Relaxed crystal structures

CuMg2AlTe4 (I-42m), relaxed in HSE06:
{"group": "I-42m", "cell": {"a": 6.256, "c": 12.523}, "sites": [["Cu", "2a", 0, 0, 0], ["Al", "2b", 0, 0, 0.5], ["Mg", "4d", 0, 0.5, 0.25], ["Te", "8i", 0.251, 0.251, 0.1155]]}

LiCu2TaTe4 (P-42m), relaxed in HSE06:
{"group": "P-42m", "cell": {"a": 6.008, "c": 6.641}, "sites": [["Ta", "1a", 0, 0, 0], ["Cu", "2e", 0.5, 0, 0], ["Li", "1c", 0, 0, 0.5], ["Te", "4n", 0.2517, 0.2517, 0.2308]]}

Ag2CuTaTe4 (P-42m), relaxed in HSE06:
{"group": "P-42m", "cell": {"a": 6.457, "c": 6.119}, "sites": [["Ta", "1a", 0, 0, 0], ["Ag", "2e", 0.5, 0, 0], ["Cu", "1c", 0, 0, 0.5], ["Te", "4n", 0.2339, 0.2339, 0.2593]]}

Cu2ZnHfTe4 (P-42m), relaxed in HSE06:
{"group": "P-42m", "cell": {"a": 6.095, "c": 6.252}, "sites": [["Hf", "1a", 0, 0, 0], ["Cu", "2e", 0.5, 0, 0], ["Zn", "1c", 0, 0, 0.5], ["Te", "4n", 0.2584, 0.2584, 0.251]]}

Cu6HfWTe8 (F-43m), relaxed in HSE06:
{"group": "F-43m", "cell": {"a": 12.048}, "sites": [["Hf", "4a", 0, 0, 0], ["W", "4b", 0.5, 0.5, 0.5], ["Cu", "24f", 0.2506, 0, 0], ["Te", "16e", 0.1307, 0.1307, 0.1307], ["Te", "16e", 0.6232, 0.6232, 0.6232]]}

Cu6TiWTe8 (F-43m), relaxed in r2SCAN:
{"group": "F-43m", "cell": {"a": 11.863}, "sites": [["Ti", "4a", 0, 0, 0], ["W", "4b", 0.5, 0.5, 0.5], ["Cu", "24f", 0.2505, 0, 0], ["Te", "16e", 0.1285, 0.1285, 0.1285], ["Te", "16e", 0.6261, 0.6261, 0.6261]]}

Li2Cu4TiWTe8 (I-4m2), relaxed in r2SCAN:
{"group": "I-4m2", "cell": {"a": 8.355, "c": 13.174}, "sites": [["Ti", "2a", 0, 0, 0], ["W", "2b", 0, 0, 0.5], ["Li", "4e", 0, 0, 0.2456], ["Cu", "8g", 0.2508, 0.2508, 0], ["Te", "8i", 0.2566, 0, 0.1166], ["Te", "8i", 0.2515, 0, 0.6136]]}

Li2Cu4TiWTe8 (I-4m2), relaxed in HSE06:
{"group": "I-4m2", "cell": {"a": 8.438, "c": 13.261}, "sites": [["Ti", "2a", 0, 0, 0], ["W", "2b", 0, 0, 0.5], ["Li", "4e", 0, 0, 0.2449], ["Cu", "8g", 0.2507, 0.2507, 0], ["Te", "8i", 0.2521, 0, 0.1157], ["Te", "8i", 0.2466, 0, 0.6127]]}

Na2Cu4TiWTe8 (I-4m2), relaxed in r2SCAN:
{"group": "I-4m2", "cell": {"a": 8.38, "c": 15.049}, "sites": [["Ti", "2a", 0, 0, 0], ["W", "2b", 0, 0, 0.5], ["Na", "4e", 0, 0, 0.2452], ["Cu", "8g", 0.251, 0.251, 0], ["Te", "8i", 0.2578, 0, 0.101], ["Te", "8i", 0.2516, 0, 0.5988]]}

Li2Cu4TiWTe8 (I-4m2), relaxed in HSE06:
{"group": "I-4m2", "cell": {"a": 8.43, "c": 13.011}, "sites": [["Ti", "2a", 0, 0, 0], ["W", "2b", 0, 0, 0.5], ["Li", "2c", 0, 0.5, 0.25], ["Li", "2d", 0, 0.5, 0.75], ["Cu", "8g", 0.2512, 0.2512, 0], ["Te", "8i", 0.2458, 0, 0.1188], ["Te", "8i", 0.2388, 0, 0.6181]]}

Li3Cu3Ta2Te8 (R3m), relaxed in r2SCAN:
{"group": "R3m", "cell": {"a": 8.628, "c": 22.389}, "sites": [["Ta", "3a", 0, 0, 0], ["Ta", "3a", 0, 0, 0.4809], ["Cu", "9b", 0.1652, -0.1652, 0.0758], ["Li", "9b", -0.1585, 0.1585, -0.099], ["Te", "3a", 0, 0, 0.1182], ["Te", "3a", 0, 0, 0.5978], ["Te", "9b", 0.1653, -0.1653, -0.0406], ["Te", "9b", 0.1676, -0.1676, 0.4429]]}

LiCu5HfWTe8 (Imm2), relaxed in HSE06:
{"group": "Imm2", "cell": {"a": 8.51, "b": 8.505, "c": 12.533}, "sites": [["Hf", "2a", 0, 0, 0], ["Li", "2a", 0, 0, 0.2537], ["W", "2a", 0, 0, 0.5134], ["Cu", "2a", 0, 0, 0.7566], ["Cu", "8e", 0.2469, 0.2548, 0.0072], ["Te", "4c", 0.2597, 0, 0.1276], ["Te", "4d", 0, 0.2629, 0.8754], ["Te", "4c", 0.2472, 0, 0.6314], ["Te", "4d", 0, 0.2443, 0.3942]]}

Cu6TiWTe8 (F-43m), relaxed in HSE06:
{"group": "F-43m", "cell": {"a": 11.984}, "sites": [["Ti", "4a", 0, 0, 0], ["W", "4b", 0.5, 0.5, 0.5], ["Cu", "24f", 0.2505, 0, 0], ["Te", "16e", 0.1267, 0.1267, 0.1267], ["Te", "16e", 0.624, 0.624, 0.624]]}
